Relaxed structures: phosphorene on Bi2Te2Se

In the stack, the two sheets are strained by up to about 3% to share a cell.

The stack (Bi22P48Se11Te22), relaxed in r2SCAN+rVV10:
103
Lattice="11.3078 0 0 0.4994 15.7272 0 0 0 26.8586" pbc="T T F"
Te 11.285 0.002 7.016
Te 7.219 1.432 7.016
Te 3.152 2.863 7.016
Te 10.392 4.293 7.016
Te 6.325 5.721 7.017
Te 2.26 7.152 7.017
Te 9.5 8.581 7.016
Te 5.435 10.011 7.017
Te 1.369 11.44 7.017
Te 8.61 12.87 7.016
Te 4.543 14.3 7.016
Bi 2.418 0.475 8.763
Bi 9.658 1.906 8.762
Bi 5.592 3.334 8.764
Bi 1.527 4.764 8.763
Bi 8.767 6.194 8.762
Bi 4.701 7.623 8.764
Bi 0.635 9.053 8.763
Bi 7.877 10.482 8.762
Bi 3.809 11.913 8.761
Bi 11.048 13.342 8.763
Bi 6.983 14.774 8.763
Se 4.831 0.948 10.62
Se 0.764 2.381 10.624
Se 8.005 3.81 10.621
Se 3.935 5.24 10.621
Se 11.176 6.667 10.624
Se 7.112 8.104 10.623
Se 3.042 9.53 10.62
Se 10.286 10.96 10.623
Se 6.22 12.393 10.626
Se 2.156 13.824 10.621
Se 9.394 15.249 10.622
Bi 11.306 0.003 12.477
Bi 7.24 1.435 12.482
Bi 3.173 2.867 12.479
Bi 10.412 4.293 12.486
Bi 6.348 5.724 12.486
Bi 2.281 7.153 12.489
Bi 9.518 8.576 12.484
Bi 5.452 10.004 12.483
Bi 1.388 11.435 12.483
Bi 8.627 12.867 12.48
Bi 4.563 14.295 12.481
Te 2.433 0.475 14.23
Te 9.678 1.898 14.238
Te 5.619 3.339 14.238
Te 1.549 4.755 14.24
Te 8.784 6.193 14.246
Te 4.721 7.619 14.246
Te 0.656 9.058 14.243
Te 7.89 10.478 14.234
Te 3.828 11.91 14.239
Te 11.075 13.34 14.231
Te 7.008 14.768 14.233
P 2.81 0.385 17.783
P 8.456 0.385 17.758
P 2.608 2.573 17.759
P 8.264 2.574 17.757
P 4.769 3.004 17.78
P 10.431 3.01 17.77
P 4.576 5.192 17.755
P 10.236 5.195 17.767
P 1.087 5.632 17.787
P 6.739 5.63 17.758
P 0.888 7.814 17.777
P 6.55 7.817 17.76
P 3.049 8.252 17.767
P 8.712 8.255 17.762
P 2.858 10.437 17.761
P 8.514 10.441 17.788
P 5.024 10.874 17.757
P 10.674 10.874 17.762
P 4.829 13.063 17.763
P 10.475 13.06 17.779
P 1.335 13.494 17.761
P 6.992 13.492 17.765
P 1.143 15.681 17.758
P 6.791 15.683 17.768
P 5.629 0.388 19.872
P 11.282 0.389 19.856
P 5.439 2.572 19.878
P 11.09 2.573 19.868
P 1.94 3.009 19.858
P 7.596 3.01 19.858
P 1.754 5.192 19.879
P 7.404 5.194 19.858
P 3.911 5.631 19.857
P 9.561 5.633 19.86
P 3.722 7.814 19.862
P 9.374 7.816 19.861
P 5.878 8.254 19.859
P 11.531 8.255 19.871
P 5.687 10.438 19.86
P 11.345 10.437 19.858
P 2.194 10.875 19.86
P 7.846 10.876 19.884
P 2.001 13.058 19.859
P 7.656 13.06 19.868
P 4.159 13.495 19.863
P 9.816 13.495 19.879
P 3.969 15.68 19.882
P 9.623 15.68 19.859
